Relaxed structures: Fe5Ga

A uniaxial stress strained Fe5Ga along [010]. Positive strain is tensile. Indices refer to the conventional cell of the ordered crystal (C2/m). On the cubic axes of the simpler crystal in which Fe and Ga aren't told apart, [010] is of the type <110>. The atoms and the rest of the lattice relaxed, so that the only stress is the imposed one.

Fe5Ga (C2/m), +0.8% uniaxial strain along [010], spin-polarized, relaxed in r2SCAN:
{"group": "C2/m", "cell": {"a": 8.554, "b": 4.109, "c": 5.012, "beta": 125.18}, "sites": [["Fe", "2a", 0, 0, 0], ["Fe", "4i", 0.1613, 0.5, 0.9864], ["Fe", "4i", 0.1715, 0.5, 0.4964], ["Ga", "2c", 0, 0, 0.5]]}

Fe5Ga (C2/m), +0.8% uniaxial strain along [010], spin-polarized, relaxed in PBEsol:
{"group": "C2/m", "cell": {"a": 8.391, "b": 4.036, "c": 4.921, "beta": 124.97}, "sites": [["Fe", "2a", 0, 0, 0], ["Fe", "4i", 0.1603, 0.5, 0.9843], ["Fe", "4i", 0.1723, 0.5, 0.4968], ["Ga", "2c", 0, 0, 0.5]]}

Fe5Ga (C2/m), +0.8% uniaxial strain along [010], spin-polarized, relaxed in HSE06:
{"group": "C2/m", "cell": {"a": 8.669, "b": 4.211, "c": 5.087, "beta": 124.75}, "sites": [["Fe", "2a", 0, 0, 0], ["Fe", "4i", 0.1615, 0.5, 0.9866], ["Fe", "4i", 0.1755, 0.5, 0.5011], ["Ga", "2c", 0, 0, 0.5]]}

Fe5Ga (C2/m), +1.6% uniaxial strain along [010], spin-polarized, relaxed in r2SCAN:
{"group": "C2/m", "cell": {"a": 8.516, "b": 4.141, "c": 5.007, "beta": 125.03}, "sites": [["Fe", "2a", 0, 0, 0], ["Fe", "4i", 0.1614, 0.5, 0.9866], ["Fe", "4i", 0.1714, 0.5, 0.4962], ["Ga", "2c", 0, 0, 0.5]]}

Fe5Ga (C2/m), +1.6% uniaxial strain along [010], spin-polarized, relaxed in PBEsol:
{"group": "C2/m", "cell": {"a": 8.34, "b": 4.068, "c": 4.916, "beta": 124.76}, "sites": [["Fe", "2a", 0, 0, 0], ["Fe", "4i", 0.1605, 0.5, 0.9845], ["Fe", "4i", 0.1721, 0.5, 0.4965], ["Ga", "2c", 0, 0, 0.5]]}

Fe5Ga (C2/m), +1.6% uniaxial strain along [010], spin-polarized, relaxed in HSE06:
{"group": "C2/m", "cell": {"a": 8.629, "b": 4.244, "c": 5.086, "beta": 124.62}, "sites": [["Fe", "2a", 0, 0, 0], ["Fe", "4i", 0.1613, 0.5, 0.986], ["Fe", "4i", 0.1755, 0.5, 0.5008], ["Ga", "2c", 0, 0, 0.5]]}

Fe5Ga (C2/m), +2.4% uniaxial strain along [010], spin-polarized, relaxed in r2SCAN:
{"group": "C2/m", "cell": {"a": 8.478, "b": 4.174, "c": 5.003, "beta": 124.87}, "sites": [["Fe", "2a", 0, 0, 0], ["Fe", "4i", 0.1614, 0.5, 0.9868], ["Fe", "4i", 0.1713, 0.5, 0.496], ["Ga", "2c", 0, 0, 0.5]]}

Fe5Ga (C2/m), +2.4% uniaxial strain along [010], spin-polarized, relaxed in PBEsol:
{"group": "C2/m", "cell": {"a": 8.292, "b": 4.1, "c": 4.912, "beta": 124.57}, "sites": [["Fe", "2a", 0, 0, 0], ["Fe", "4i", 0.1606, 0.5, 0.9847], ["Fe", "4i", 0.172, 0.5, 0.4962], ["Ga", "2c", 0, 0, 0.5]]}

Fe5Ga (C2/m), +2.4% uniaxial strain along [010], spin-polarized, relaxed in HSE06:
{"group": "C2/m", "cell": {"a": 8.591, "b": 4.278, "c": 5.085, "beta": 124.49}, "sites": [["Fe", "2a", 0, 0, 0], ["Fe", "4i", 0.1612, 0.5, 0.9856], ["Fe", "4i", 0.1756, 0.5, 0.5006], ["Ga", "2c", 0, 0, 0.5]]}

Fe5Ga (C2/m), +2.4% uniaxial strain along [010], other dimensions held, spin-polarized, relaxed in r2SCAN:
{"group": "C2/m", "cell": {"a": 8.595, "b": 4.174, "c": 5.017, "beta": 125.33}, "sites": [["Fe", "2a", 0, 0, 0], ["Fe", "4i", 0.1614, 0.5, 0.9869], ["Fe", "4i", 0.1713, 0.5, 0.496], ["Ga", "2c", 0, 0, 0.5]]}

Fe5Ga (C2/m), +2.4% uniaxial strain along [010], other dimensions held, spin-polarized, relaxed in PBEsol:
{"group": "C2/m", "cell": {"a": 8.444, "b": 4.1, "c": 4.925, "beta": 125.19}, "sites": [["Fe", "2a", 0, 0, 0], ["Fe", "4i", 0.1603, 0.5, 0.9845], ["Fe", "4i", 0.1721, 0.5, 0.4964], ["Ga", "2c", 0, 0, 0.5]]}

Fe5Ga (C2/m), +2.4% uniaxial strain along [010], other dimensions held, spin-polarized, relaxed in HSE06:
{"group": "C2/m", "cell": {"a": 8.72, "b": 4.278, "c": 5.088, "beta": 124.93}, "sites": [["Fe", "2a", 0, 0, 0], ["Fe", "4i", 0.1614, 0.5, 0.9858], ["Fe", "4i", 0.1756, 0.5, 0.501], ["Ga", "2c", 0, 0, 0.5]]}
